Relaxed point defects in HgBa2Se2 (P42/mcm)

Each is one defect in a periodic cell, named by the atoms that it adds and removes. Nearby atoms may have rearranged, and its site needn't be the most stable one. Unless it was free, the lattice is the bulk crystal's, which may come from another functional.

One Se vacancy (Ba48Hg24Se47, net moment 1 μB), relaxed in r2SCAN+rVV10:
119
Lattice="13.0899 0 0 13.0899 13.0899 0 0 0 24.6462" pbc="T T T"
Ba 14.72 1.689 -0.002
Se 8.189 4.949 -0.001
Se 14.733 4.941 0.005
Ba 18.005 11.513 0.041
Se 21.275 11.498 0.019
Ba 24.544 11.51 0.017
Se 4.878 1.698 0.079
Se 11.468 1.696 0.068
Se 14.734 11.524 0.073
Se 8.166 1.663 3.226
Se 11.494 4.968 3.215
Se 18.005 4.972 3.203
Se 14.71 8.203 3.227
Se 21.255 8.211 3.245
Ba 8.194 4.96 3.317
Ba 14.739 5.068 3.27
Ba 11.43 8.239 3.286
Ba 18.01 8.234 3.277
Ba 21.28 11.48 3.316
Se 24.578 11.542 3.263
Se 17.988 11.559 3.323
Ba 5.014 1.708 3.376
Ba 11.339 1.696 3.359
Ba 14.731 11.369 3.372
Hg 1.617 1.543 4.598
Hg 16.483 3.448 6.119
Hg 12.949 3.452 6.129
Hg 9.794 0.011 6.232
Hg 9.949 6.504 6.21
Hg 16.497 6.525 6.216
Hg 16.368 9.705 6.202
Hg 19.668 9.712 6.175
Hg 9.822 9.807 6.203
Hg 13.081 9.753 6.22
Hg 6.598 3.339 6.266
Hg 9.765 3.274 6.279
Ba 1.642 1.536 8.84
Se 4.923 1.557 9.022
Se 14.728 4.829 8.999
Se 14.73 11.364 9.018
Ba 18.002 11.396 8.998
Ba 8.179 1.568 9.085
Se 11.459 1.564 9.063
Ba 4.928 4.837 9.109
Ba 11.458 4.84 9.113
Se 8.187 4.858 9.098
Ba 8.195 8.113 9.058
Se 11.473 8.107 9.076
Ba 14.731 8.097 9.056
Se 18.017 8.099 9.064
Ba 11.465 11.396 9.052
Se 21.271 11.393 9.057
Se 1.645 1.566 12.258
Ba 4.904 1.56 12.303
Ba 11.47 1.564 12.324
Ba 14.733 4.823 12.308
Se 8.193 8.117 12.348
Ba 11.463 8.116 12.349
Se 14.737 8.104 12.33
Ba 18.008 8.117 12.337
Se 11.458 11.382 12.334
Ba 14.734 11.39 12.289
Se 18.004 11.38 12.303
Ba 21.276 11.388 12.329
Se 8.187 1.573 12.356
Se 4.913 4.837 12.364
Ba 8.189 4.843 12.367
Se 11.46 4.84 12.371
Ba 1.644 1.569 15.549
Se 4.918 1.557 15.597
Ba 8.186 1.573 15.626
Se 11.475 1.562 15.608
Ba 4.913 4.84 15.625
Ba 11.464 4.843 15.635
Se 14.723 4.848 15.59
Se 8.177 4.859 15.633
Ba 8.19 8.123 15.628
Se 11.476 8.109 15.626
Ba 14.736 8.117 15.608
Se 18.019 8.108 15.618
Ba 11.463 11.392 15.606
Se 14.728 11.4 15.573
Ba 18.002 11.389 15.583
Se 21.268 11.402 15.604
Hg 3.261 -0.001 18.475
Hg 3.258 3.241 18.47
Hg 6.548 3.233 18.494
Hg 13.116 3.185 18.477
Hg 9.816 3.251 18.492
Hg 9.845 6.539 18.488
Hg 16.381 6.538 18.48
Hg 13.11 9.835 18.484
Hg 16.354 9.827 18.477
Hg 19.641 9.844 18.482
Hg 22.904 9.825 18.484
Hg 22.944 13.082 18.493
Ba 14.729 4.95 21.339
Ba 4.902 1.686 21.389
Se 8.166 1.668 21.392
Ba 11.446 1.688 21.391
Ba 8.185 4.953 21.351
Se 11.472 4.966 21.36
Se 18.013 4.968 21.356
Ba 11.448 8.237 21.355
Se 14.714 8.216 21.372
Ba 17.999 8.241 21.356
Se 21.258 8.214 21.372
Ba 14.734 11.497 21.387
Se 18.007 11.523 21.412
Ba 21.273 11.494 21.372
Se 24.563 11.522 21.393
Se 14.714 1.668 21.472
Ba 8.175 1.683 24.637
Ba 11.452 4.97 24.628
Ba 18.011 4.969 24.624
Se 11.45 8.243 24.642
Ba 14.721 8.236 24.617
Se 17.988 8.247 24.643
Ba 21.268 8.225 24.636
